Relaxed surfaces of Ag3SiGe3SnP6 (I222)

Miller indices refer to the conventional cell with roughly a = 10.4 Å, b = 10.4 Å, c = 10.4 Å. A slab's termination, or an adsorbate's site, needn't be the most stable one. Unless it was free, the lattice is the bulk crystal's, which may come from another functional.

A (112) slab (18 Ag, 18 Ge, 36 P, 6 Si and 6 Sn atoms), relaxed in r2SCAN+rVV10 with the first 30 atoms held:
84
Lattice="9.0096 0 0 0.1172 14.8644 0 0 0 26.5963" pbc="T T F"
Ag 5.074 7.464 10.995
P 5.374 1.903 11.401
P 5.373 13.02 11.462
Si 7.639 1.839 11.599
Ge 7.709 13.105 11.612
Ag 7.367 6.019 11.808
Ag 7.384 8.893 11.812
Ge 1.863 0.026 12.012
Sn 1.639 3.739 12.598
Ge 1.03 7.454 12.623
Sn 1.731 11.171 12.647
P 8.164 3.753 12.676
P 8.259 11.126 12.702
P 8.494 0.076 12.755
Ag 4.996 6.017 13.433
Ag 5.013 8.891 13.437
Ge 4.671 1.805 13.633
Si 4.741 13.071 13.646
P 2.353 1.655 13.743
P 2.459 5.811 13.692
P 2.484 9.072 13.745
P 2.493 13.258 13.761
Ag 7.305 7.446 14.251
P 5.545 11.146 14.51
P 5.498 3.773 14.554
P 5.518 14.821 14.873
Ge 7.804 3.185 15.029
Ge 7.872 11.698 15.028
Ag 7.894 0.009 15.195
P 8.311 9.313 15.602
Ge 4.867 5.668 7.089
P 2.532 6.306 7.42
P 2.638 8.536 7.428
Sn 7.973 11.105 7.807
Sn 7.993 3.8 7.861
Ge 8.241 7.459 7.93
Si 4.699 9.018 8.132
Ag 4.757 1.391 8.223
Ag 4.603 13.459 8.215
Ge 7.186 0.099 8.31
P 5.442 3.776 8.415
P 5.413 11.084 8.441
P 5.905 7.285 8.505
P 8.415 13.148 9.384
Ag 1.886 1.513 9.504
P 8.409 1.789 9.49
Si 1.821 5.765 9.519
Ge 1.764 9.184 9.549
P 8.48 9.235 9.54
Ag 1.897 13.489 9.512
P 8.596 5.7 9.565
P 2.668 3.8 10.274
P 2.69 11.19 10.31
Ag 4.025 0.034 10.458
Ge 5.009 4.271 10.704
P 2.572 7.43 10.835
Ge 5.002 10.64 10.811
P 8.164 5.543 15.706
Ag 0.956 1.742 15.84
Ge 1.49 5.611 15.787
Si 1.559 9.281 15.767
Ag 1.05 13.152 15.846
Ge 4.881 7.418 16.212
P 2.51 7.483 16.781
Sn 4.606 3.663 16.926
P 2.104 11.144 16.93
Sn 4.639 11.188 16.879
P 2.075 3.687 16.992
Ge 4.647 14.847 17.118
Ag 7.732 1.813 17.483
Ag 7.794 13.012 17.475
Ag 1.996 0.015 17.615
Si 7.498 5.608 17.925
Ge 7.561 9.19 17.89
P 5.254 5.82 17.985
P 5.241 9.033 17.956
P 5.361 1.745 18.309
P 5.416 13.061 18.312
Ag 1.465 7.425 18.939
P 8.191 3.787 19.024
Ge 1.272 4.777 18.995
Ge 1.32 10.085 18.962
P 8.249 11.083 19.063
P 8.097 7.348 19.222

A (112) slab (18 Ag, 18 Ge, 36 P, 6 Si and 6 Sn atoms), relaxed in r2SCAN+rVV10 with the first 32 atoms held:
84
Lattice="9.0096 0 0 0.1172 14.8644 0 0 0 26.8358" pbc="T T F"
P 8.338 7.366 11.079
Ge 1.682 4.244 11.233
Ge 1.732 10.595 11.234
Ag 1.821 7.418 11.401
P 2.121 1.858 11.807
P 2.12 12.974 11.868
Si 4.386 1.793 12.006
Ge 4.456 13.059 12.018
Ag 4.114 5.973 12.215
Ag 4.131 8.848 12.219
Ge 7.737 14.845 12.418
Sn 7.396 3.694 13.005
Ge 6.787 7.409 13.029
P 4.911 3.708 13.082
P 5.006 11.08 13.109
Sn 7.488 11.125 13.053
P 5.241 0.03 13.161
Ag 1.743 5.972 13.839
Ag 1.76 8.846 13.843
Ge 1.418 1.76 14.04
P 8.109 1.609 14.149
P 8.216 5.766 14.099
Si 1.488 13.026 14.052
P 8.241 9.026 14.151
P 8.25 13.213 14.167
Ag 4.052 7.401 14.657
P 2.292 11.101 14.917
P 2.245 3.728 14.961
P 2.265 14.776 15.279
Ge 4.551 3.14 15.435
Ge 4.619 11.653 15.434
Ag 4.758 14.828 15.602
Ge 1.629 5.597 7.456
P 8.279 6.249 7.733
P 8.371 8.49 7.745
Ag 8.331 0.054 7.933
Sn 4.667 3.768 8.24
Sn 4.724 11.026 8.179
Ge 4.96 7.416 8.284
Si 1.422 8.961 8.457
Ag 1.619 1.411 8.582
Ag 1.581 13.377 8.571
Ge 3.969 0.051 8.771
P 2.157 3.782 8.925
P 2.626 7.245 8.89
P 2.185 10.997 8.858
Si 7.541 5.704 9.827
P 5.138 13.073 9.778
P 5.131 1.775 9.892
P 5.31 5.662 9.93
Ge 7.5 9.137 9.878
P 5.212 9.172 9.922
Ag 7.601 13.349 10
Ag 7.563 1.533 10.069
P 8.398 3.777 10.688
P 8.438 11.112 10.717
Ag 0.877 14.849 10.806
P 4.901 5.441 16.005
P 4.985 9.35 15.965
Ge 7.207 5.512 16.164
Si 7.218 9.262 16.151
Ag 6.737 1.703 16.27
Ag 6.795 13.096 16.272
Ge 1.433 7.383 16.99
Sn 1.426 11.09 17.316
P 7.894 11.078 17.317
Sn 1.438 3.684 17.376
P 7.912 3.659 17.416
P 7.629 7.429 17.473
Ge 1.437 14.815 17.524
Ag 4.481 1.814 17.883
Ag 4.488 12.929 17.888
Ag 7.907 14.816 18.022
Si 4.446 5.542 18.227
Ge 4.457 9.235 18.256
P 2.208 5.776 18.577
P 2.136 9.024 18.573
P 2.116 1.707 18.722
P 2.098 13.017 18.73
P 5.854 7.33 18.922
P 5.06 3.775 19.395
Ge 7.171 4.742 19.47
Ge 7.222 10.142 19.465
P 5.085 11.065 19.501

A (112) slab (18 Ag, 18 Ge, 36 P, 6 Si and 6 Sn atoms), relaxed in r2SCAN+rVV10 with the first 32 atoms held:
84
Lattice="9.0096 0 0 0.1172 14.8644 0 0 0 26.8358" pbc="T T F"
P 8.338 7.366 11.079
Ge 1.682 4.244 11.233
Ge 1.732 10.595 11.234
Ag 1.821 7.418 11.401
P 2.121 1.858 11.807
P 2.12 12.974 11.868
Si 4.386 1.793 12.006
Ge 4.456 13.059 12.018
Ag 4.114 5.973 12.215
Ag 4.131 8.848 12.219
Ge 7.737 14.845 12.418
Sn 7.396 3.694 13.005
Ge 6.787 7.409 13.029
P 4.911 3.708 13.082
P 5.006 11.08 13.109
Sn 7.488 11.125 13.053
P 5.241 0.03 13.161
Ag 1.743 5.972 13.839
Ag 1.76 8.846 13.843
Ge 1.418 1.76 14.04
P 8.109 1.609 14.149
P 8.216 5.766 14.099
Si 1.488 13.026 14.052
P 8.241 9.026 14.151
P 8.25 13.213 14.167
Ag 4.052 7.401 14.657
P 2.292 11.101 14.917
P 2.245 3.728 14.961
P 2.265 14.776 15.279
Ge 4.551 3.14 15.435
Ge 4.619 11.653 15.434
Ag 4.758 14.828 15.602
Ge 1.622 5.603 7.462
P 8.274 6.257 7.735
P 8.374 8.497 7.747
Ag 8.393 0.027 7.966
Sn 4.671 3.77 8.246
Sn 4.731 11.024 8.185
Ge 4.961 7.414 8.289
Si 1.426 8.968 8.46
Ag 1.67 1.414 8.595
Ag 1.709 13.418 8.575
Ge 4.023 0.037 8.72
P 2.158 3.793 8.923
P 2.626 7.248 8.89
P 2.19 11.002 8.862
Si 7.54 5.706 9.83
P 5.146 13.066 9.784
P 5.126 1.77 9.889
P 5.31 5.661 9.935
Ge 7.502 9.139 9.881
P 5.216 9.169 9.925
Ag 7.598 13.35 10.022
Ag 7.559 1.535 10.062
P 8.398 3.778 10.688
P 8.442 11.111 10.721
Ag 0.878 14.849 10.796
P 4.901 5.441 16.004
P 4.986 9.35 15.966
Ge 7.206 5.514 16.165
Si 7.219 9.26 16.154
Ag 6.734 1.713 16.259
Ag 6.802 13.095 16.263
Ge 1.427 7.382 16.991
Sn 1.432 11.098 17.318
P 7.899 11.081 17.318
Sn 1.441 3.676 17.379
P 7.911 3.658 17.414
P 7.626 7.428 17.481
Ge 1.411 14.813 17.521
Ag 4.488 1.784 17.884
Ag 4.506 12.963 17.882
Ag 7.882 14.828 18.021
Si 4.442 5.541 18.221
Ge 4.455 9.23 18.253
P 2.206 5.774 18.576
P 2.136 9.024 18.571
P 2.122 1.697 18.72
P 2.12 13.025 18.726
P 5.845 7.325 18.926
P 5.051 3.765 19.385
Ge 7.165 4.724 19.472
Ge 7.22 10.151 19.46
P 5.084 11.073 19.483

A (111) slab (24 Ag, 24 Ge, 48 P, 8 Si and 8 Sn atoms), relaxed in r2SCAN+rVV10 with the first 56 atoms held:
112
Lattice="14.5999 0 0 7.1049 12.837 0 0 0 24.9562" pbc="T T F"
Ge 7.188 4.232 10.202
Ag 13.028 7.689 10.519
Ag 15.857 7.689 10.519
Ag 14.405 10.169 10.514
Sn 9.097 1.049 10.839
Ge 5.355 1.076 10.8
Si 3.552 4.191 10.818
Si 10.852 4.302 10.895
Sn 5.308 7.444 10.874
Ge 9.049 7.416 10.913
Ge 14.517 3.629 11.074
Ge 10.224 10.981 11.075
Ge 18.585 10.981 11.075
Ag 1.377 0.804 11.194
Ag 13.147 0.804 11.194
Ag 7.105 11.161 11.199
P 16.269 5.312 11.36
P 12.529 11.667 11.397
P 12.777 5.372 11.463
P 10.942 8.641 11.55
P 16.28 11.525 11.603
P 3.463 2.105 11.72
P 11.095 2.222 11.74
P 7.125 2.305 11.675
P 5.436 5.094 11.676
P 8.927 5.211 11.695
P 17.91 8.701 11.652
P 7.28 8.669 11.753
Ge 14.488 8.576 13.204
Ag 14.6 1.676 13.515
Ag 8.558 12.033 13.521
Ag 20.328 12.033 13.521
Ge 12.655 5.421 13.802
Sn 16.397 5.393 13.841
Si 10.852 8.535 13.82
Si 18.152 8.646 13.897
Sn 12.608 11.788 13.876
Ge 16.349 11.761 13.915
Ge 4.18 2.488 14.077
Ge 10.42 2.488 14.077
Ge 7.217 7.973 14.076
Ag 7.3 2.668 14.201
Ag 5.847 5.148 14.196
Ag 8.677 5.148 14.196
P 12.724 3.175 14.399
P 8.969 9.657 14.362
P 5.478 9.716 14.464
P 11.137 0.149 14.551
P 1.876 3.033 14.604
P 3.505 0.208 14.654
P 10.763 6.449 14.722
P 3.795 6.566 14.742
P 14.425 6.649 14.677
P 12.736 9.439 14.677
P 16.227 9.556 14.697
P 7.475 0.177 14.754
Sn 8.805 9.589 7.233
Sn 12.655 3.17 7.26
Ge 21.56 12.594 7.329
Ge 19.781 9.686 7.399
Ge 16.277 3.169 7.499
Ge 14.225 11.948 7.812
Ge 17.427 6.598 8.122
P 8.834 0.761 8.245
Ag 8.673 3.266 8.237
Ag 5.746 3.36 8.173
Ag 7.072 6.04 8.235
Ge 11.369 6.676 8.185
P 5.029 7.451 8.342
Ag 15.764 9.339 8.316
Ag 12.936 9.419 8.34
Si 10.627 12.743 8.349
Si 17.948 12.656 8.332
P 5.532 0.873 8.403
Ag 14.468 6.682 8.359
P 12.677 0.918 8.612
P 1.66 0.975 8.581
P 3.512 4.311 8.569
P 9.125 7.375 8.577
P 14.512 4.174 8.729
P 10.825 4.384 8.659
P 17.938 10.502 8.727
P 6.953 10.637 8.706
P 10.731 10.586 8.681
Ge 0.099 0.137 16.543
Ag 5.96 3.423 16.506
Ag 8.828 3.412 16.516
Ag 7.182 6.199 16.496
Ge 19.884 9.755 16.825
Si 11.022 0.133 16.858
Si 3.782 0.159 16.945
Sn 12.915 3.479 16.923
Ag 15.646 6.688 16.879
Sn 9.155 9.752 16.903
Ge 2.022 3.283 16.956
Ge 10.262 6.165 16.99
Ag 13.128 10.401 16.954
Ag 15.919 10.353 17.007
Ge 3.728 6.396 17.115
Ge 14.527 12.648 17.092
P 12.886 1.092 17.736
P 9.223 1.227 17.742
P 5.621 1.252 17.738
P 7.093 10.932 17.713
P 1.903 1.111 17.805
P 3.991 4.212 17.815
P 18.136 10.936 17.826
P 5.503 7.648 17.884
P 10.727 4.23 17.999
P 14.978 4.564 17.963
P 8.767 7.484 18.012
P 11.01 11.021 17.992

A (111) slab (24 Ag, 24 Ge, 48 P, 8 Si and 8 Sn atoms), relaxed in r2SCAN+rVV10 with the first 56 atoms held:
112
Lattice="14.5999 0 0 7.1049 12.837 0 0 0 24.9562" pbc="T T F"
Ge 7.188 4.232 10.202
Ag 13.028 7.689 10.519
Ag 15.857 7.689 10.519
Ag 14.405 10.169 10.514
Sn 9.097 1.049 10.839
Ge 5.355 1.076 10.8
Si 3.552 4.191 10.818
Si 10.852 4.302 10.895
Sn 5.308 7.444 10.874
Ge 9.049 7.416 10.913
Ge 14.517 3.629 11.074
Ge 10.224 10.981 11.075
Ge 18.585 10.981 11.075
Ag 1.377 0.804 11.194
Ag 13.147 0.804 11.194
Ag 7.105 11.161 11.199
P 16.269 5.312 11.36
P 12.529 11.667 11.397
P 12.777 5.372 11.463
P 10.942 8.641 11.55
P 16.28 11.525 11.603
P 3.463 2.105 11.72
P 11.095 2.222 11.74
P 7.125 2.305 11.675
P 5.436 5.094 11.676
P 8.927 5.211 11.695
P 17.91 8.701 11.652
P 7.28 8.669 11.753
Ge 14.488 8.576 13.204
Ag 14.6 1.676 13.515
Ag 8.558 12.033 13.521
Ag 20.328 12.033 13.521
Ge 12.655 5.421 13.802
Sn 16.397 5.393 13.841
Si 10.852 8.535 13.82
Si 18.152 8.646 13.897
Sn 12.608 11.788 13.876
Ge 16.349 11.761 13.915
Ge 4.18 2.488 14.077
Ge 10.42 2.488 14.077
Ge 7.217 7.973 14.076
Ag 7.3 2.668 14.201
Ag 5.847 5.148 14.196
Ag 8.677 5.148 14.196
P 12.724 3.175 14.399
P 8.969 9.657 14.362
P 5.478 9.716 14.464
P 11.137 0.149 14.551
P 1.876 3.033 14.604
P 3.505 0.208 14.654
P 10.763 6.449 14.722
P 3.795 6.566 14.742
P 14.425 6.649 14.677
P 12.736 9.439 14.677
P 16.227 9.556 14.697
P 7.475 0.177 14.754
Sn 8.808 9.593 7.237
Sn 12.659 3.172 7.26
Ge 21.565 12.6 7.328
Ge 19.787 9.691 7.402
Ge 16.276 3.171 7.499
Ge 14.238 11.92 7.928
Ge 17.434 6.598 8.121
P 8.842 0.765 8.245
Ag 8.673 3.271 8.239
Ag 5.749 3.36 8.172
Ag 7.072 6.036 8.232
Ge 11.357 6.673 8.156
P 5.034 7.454 8.343
Ag 15.776 9.328 8.317
Ag 12.928 9.379 8.338
Si 10.63 12.74 8.341
Si 17.957 12.66 8.329
P 5.535 0.872 8.408
Ag 14.467 6.684 8.357
P 12.686 0.923 8.618
P 1.665 0.976 8.584
P 3.514 4.309 8.568
P 9.122 7.376 8.577
P 14.514 4.181 8.729
P 10.827 4.383 8.658
P 17.942 10.509 8.732
P 6.959 10.646 8.707
P 10.739 10.585 8.685
Ag 8.842 3.389 16.499
Ag 5.933 3.458 16.479
Ag 7.152 6.212 16.489
Ge 19.833 9.737 16.83
Si 3.836 0.137 16.94
Si 10.983 0.084 16.858
Sn 12.908 3.534 16.909
Ag 15.538 6.727 16.928
Sn 9.221 9.726 16.892
Ge 2.023 3.367 16.957
Ge 10.268 6.167 16.989
Ag 15.916 10.312 17.017
Ag 13.134 10.371 16.963
Ge 18.144 6.537 17.121
Ge 14.528 12.621 17.093
Ge 0.119 0.144 17.234
P 9.217 1.198 17.745
P 5.65 1.255 17.701
P 12.774 1.166 17.801
P 3.98 4.335 17.757
P 7.115 10.792 17.779
P 2.049 1.209 17.905
P 5.445 7.64 17.86
P 18.124 10.921 17.854
P 10.725 4.238 17.998
P 14.936 4.561 17.993
P 8.756 7.478 17.995
P 11.023 11.021 18.017

A (011) slab (12 Ag, 12 Ge, 24 P, 4 Si and 4 Sn atoms), relaxed in r2SCAN+rVV10 with the first 23 atoms held:
56
Lattice="9.0096 0 0 -2.8197 8.557 0 0 0 27.7053" pbc="T T F"
P 2.353 2.954 11.212
Ge 4.671 3.139 11.19
Sn 1.639 5.332 11.238
P -0.845 5.306 11.312
P 5.401 0.92 11.363
Ag 7.894 0.807 11.669
Ag -1.643 7.706 11.669
P 5.498 4.401 12.958
Ge 3.85 -0.001 13.083
Ag 1.194 1.651 13.083
Ge -1.205 3.656 13.083
Ag 4.996 6.906 13.083
P 2.459 6.6 13.208
Ag 7.833 0.851 14.498
Ag -1.704 7.75 14.497
P -0.817 5.418 14.804
P 5.304 0.858 14.854
Sn 4.551 3.225 14.929
P 2.069 3.159 14.955
Ge 1.519 5.418 14.977
Ge 4.8 6.778 16.202
P -0.645 2.289 16.54
P 2.121 0.156 16.591
Sn -1.009 7.476 7.168
P -0.672 4.921 7.358
P 5.181 0.889 7.46
P 5.41 7.323 7.53
Ag 4.041 3.019 7.836
Ag 1.695 4.674 7.896
Ge 7.386 0.803 8.008
Ge 1.834 2.228 8.992
Si -1.345 4.267 9.334
P 5.397 4.386 9.325
P 2.677 6.481 9.281
Si 1.771 8.546 9.431
P -0.491 8.487 9.52
P -0.544 2.114 9.552
Ge 5.02 6.756 9.895
Si 4.39 0.007 16.725
Si -1.43 4.388 16.709
P 2.423 6.462 16.857
P 5.326 4.478 16.953
Ge 1.661 2.464 17.195
P 5.299 7.462 18.487
Ge -1.399 7.571 18.542
P -0.681 5.347 18.604
P 4.924 1 18.67
Sn 7.428 1.306 18.691
Ag 3.772 3.196 18.679
Ag 1.782 5.169 18.965
Ag 1.363 2.283 19.943
Ag 4.527 5.547 19.871
Ge 1.48 7.655 20.067
Ge 6.854 4.406 20.285
P -0.68 8.453 20.516
P 8.003 2.466 20.811

A (101) slab (12 Ag, 12 Ge, 24 P, 4 Si and 4 Sn atoms), relaxed in r2SCAN+rVV10 with the first 22 atoms held:
56
Lattice="9.0096 0 0 2.9369 8.5175 0 0 0 29.0624" pbc="T T F"
Ge 7.804 1.886 11.399
Sn 4.551 3.245 12.72
Si 7.56 5.39 12.651
P 5.313 5.61 12.659
P 2.069 3.233 12.79
P 8.338 7.518 12.856
Ag 1.194 0.851 13.117
Ag 10.831 7.722 13.111
P 8.365 4.142 14.353
Ge 3.85 0 14.532
Ag 7.833 1.651 14.531
Ge 1.682 4.878 14.531
Ag 4.114 6.867 14.531
P 5.304 1.96 14.71
Ag 10.753 7.666 15.945
Ag 1.116 0.795 15.952
P 2.121 3.085 16.206
Sn 7.396 5.273 16.343
P 8.216 7.615 16.272
Si 4.386 3.127 16.411
P 4.911 5.323 16.403
Ge 7.62 1.754 17.664
P 11.167 6.538 7.224
Ge 9.63 4.912 7.647
Ag 7.793 3.095 7.867
Sn 1.797 0.879 8.464
P 2.247 3.479 8.791
P 8.214 7.683 8.814
Si 10.425 7.565 9.025
Ag 7.107 5.537 9.064
P 8.32 1.127 9.17
Ag 4.667 4.001 9.163
Ge 4.783 6.324 10.422
P 5.508 2.158 10.694
Ge 1.552 4.387 10.827
P 2.3 0.099 10.905
P 8.224 4.216 10.852
P 2.376 6.591 10.91
Ge 7.558 8.511 10.851
P 11.076 6.379 18.128
P 4.959 8.456 18.142
P 5.283 2.139 18.223
Ge 1.444 4.133 18.23
Ge 7.316 8.492 18.249
P 8.117 4.016 18.355
Ge 4.378 6.128 18.565
Ag 6.661 5.419 19.85
P 8.084 1.185 19.949
Si 1.308 1.11 20.029
Ag 4.425 3.579 20.047
P 2.011 3.229 20.266
P 7.916 7.535 20.299
Sn 10.53 7.251 20.518
Ag 4.296 6.37 21.154
Ge 4.138 1.011 21.471
P 2.002 0.135 21.902

A (121) slab (18 Ag, 18 Ge, 36 P, 6 Si and 6 Sn atoms), relaxed in r2SCAN+rVV10 with the first 30 atoms held:
84
Lattice="9.0096 0 0 -0.4332 14.6656 0 0 0 26.8342" pbc="T T F"
Ag 4.58 7.208 11.119
P 4.88 12.676 11.458
Sn 7.396 1.7 11.717
P 4.911 1.759 11.665
Si 7.127 12.673 11.677
Ag 6.951 5.811 11.948
Ag 6.872 8.647 11.944
Ge 1.249 14.562 12.15
Ge 1.086 10.908 12.689
Ge 1.418 3.578 12.849
Ge 0.597 7.244 12.769
P 7.759 10.822 12.839
P 8.109 3.749 12.922
P 7.932 14.4 12.889
Ag 4.641 5.84 13.594
Ag 4.563 8.675 13.59
P 2.026 9.003 13.635
P 2.148 5.589 13.804
Sn 4.117 12.786 13.821
P 1.636 12.857 13.832
P 2.121 1.61 13.907
Si 4.386 1.813 13.861
Ag 6.934 7.278 14.419
P 5.241 3.708 14.785
P 5.065 10.786 14.945
P 5.304 0.137 15.064
Ge 7.62 3.095 15.207
Ge 7.371 11.494 15.208
Ag 7.399 14.631 15.376
P 8.133 5.433 15.716
Sn 4.314 9.075 6.85
P 2.096 6.154 7.354
P 1.833 8.369 7.469
Ge 7.211 3.62 7.987
Ge 7.602 7.196 7.993
Si 4.133 5.669 8.142
Ge 7.306 10.812 8.229
Ag 3.992 1.279 8.285
Ag 4.133 13.226 8.342
Ge 6.546 14.367 8.331
P 4.836 3.605 8.599
P 5.296 7.4 8.582
P 4.936 10.9 8.585
P 7.959 1.651 9.253
P 7.88 12.758 9.549
Ag 1.332 13.068 9.519
Ag 1.422 1.202 9.606
Sn 1.16 5.375 9.598
P 7.715 5.365 9.573
Si 1.22 8.92 9.61
P 7.972 8.961 9.658
P 2.045 10.866 10.487
Ag 3.374 14.534 10.593
P 2.211 3.378 10.663
Ge 4.41 10.336 10.838
P 2.046 7.298 10.912
Ge 4.495 4.086 10.978
Si 1.367 5.396 15.889
Sn 1.191 9.203 15.972
P 7.717 9.186 15.97
Ag 0.527 12.926 16.031
Ag 0.847 1.626 16.073
Ge 4.638 7.343 16.475
P 2.287 7.165 16.949
Ge 4.404 3.631 16.997
P 2.035 3.57 17.061
Ge 4.312 11.053 17.169
Ge 4.464 0.03 17.3
P 1.959 11.214 17.299
Ag 7.562 1.703 17.686
Ag 7.422 13.098 17.756
Ag 1.491 14.597 17.878
P 4.863 5.595 18.132
Sn 7.367 5.54 18.2
P 4.896 9.048 18.229
Si 7.162 9.235 18.211
P 5.134 1.932 18.398
P 5.01 12.902 18.39
Ag 1.133 7.334 19.045
Ge 1.207 4.598 19.102
Ge 1.06 10.034 19.201
P 8.005 11.077 19.156
P 8.239 3.464 19.355
P 7.81 7.583 19.598

A (211) slab (18 Ag, 18 Ge, 36 P, 6 Si and 6 Sn atoms), relaxed in r2SCAN+rVV10 with the first 28 atoms held:
84
Lattice="9.0096 0 0 0.3161 14.5965 0 0 0 26.6958" pbc="T T F"
Ag 2.059 7.257 11.478
P 3.769 3.757 11.946
P 3.731 0.094 12.147
P 3.898 10.723 12.062
Ge 1.39 3.09 12.278
Ge 1.571 11.449 12.278
Ag 1.51 14.571 12.455
P 0.9 5.406 12.811
Ge 7.592 5.387 12.996
Sn 7.712 9.127 13.024
P 1.184 9.152 12.957
Ag 7.894 1.401 13.277
Ag 8.149 13.169 13.276
Ge 4.458 7.288 13.483
Ge 5.16 0 14.105
Si 4.624 3.648 14.051
P 6.888 3.509 14.207
P 6.764 7.175 14.23
Si 4.702 10.948 14.16
P 6.95 11.142 14.264
Ag 1.177 1.427 14.935
P 3.706 1.784 14.936
Ag 1.432 13.195 14.935
P 3.924 12.891 15.052
Sn 1.614 5.47 15.187
P 4.098 5.543 15.161
P 4.07 9.036 15.218
Ge 1.734 9.209 15.215
P 6.967 7.883 7.639
P 7.1 3.672 7.73
P 6.902 10.111 7.725
Ge 4.555 10.145 8.019
Ag 5.506 14.422 8.078
Sn 1.443 1.828 8.224
Ge 4.961 4.178 8.353
Ag 4.599 7.324 8.394
P 4.033 12.461 8.443
Ge 1.594 12.591 8.396
P 4.057 1.949 8.636
Ag 1.737 5.923 9.222
Ag 2.357 8.762 9.183
Ge 7.799 14.523 9.331
Ge 8.247 7.235 9.569
Si 7.708 3.598 9.837
Si 7.843 10.745 9.754
P 1.138 14.465 9.817
P 1.107 10.787 9.912
P 0.935 3.66 9.966
Ag 4.346 5.712 10.57
P 6.878 5.51 10.737
P 6.981 8.916 10.719
Sn 4.831 12.686 10.824
Ge 4.665 1.855 10.9
P 7.337 12.669 10.855
P 7.021 1.703 10.96
Ag 4.525 8.519 11.032
Ag 7.659 0.012 15.676
P 0.875 11.114 16.269
P 0.695 3.477 16.366
P 0.725 7.458 16.381
Ge 7.417 4.206 16.558
Ag 7.178 7.309 16.558
Ge 7.532 10.566 16.58
P 6.897 1.974 17.169
P 7.026 12.792 17.22
Ge 4.7 12.609 17.261
Sn 4.388 2.034 17.359
Ag 5.017 5.824 17.549
Ag 5.144 8.869 17.524
Si 1.782 10.907 18.366
Si 1.552 3.818 18.45
P 4 10.839 18.561
P 4.314 14.485 18.634
Ge 1.084 7.374 18.687
Ag 7.672 8.878 18.721
P 3.744 3.973 18.751
Ag 7.472 5.949 18.845
Ge 2.081 14.556 18.916
Ge 7.806 1.019 18.986
P 1.015 12.71 19.559
P 0.832 1.93 19.651
P 0.67 5.408 19.801
P 0.889 9.362 19.778
Sn 7.393 13.057 19.795
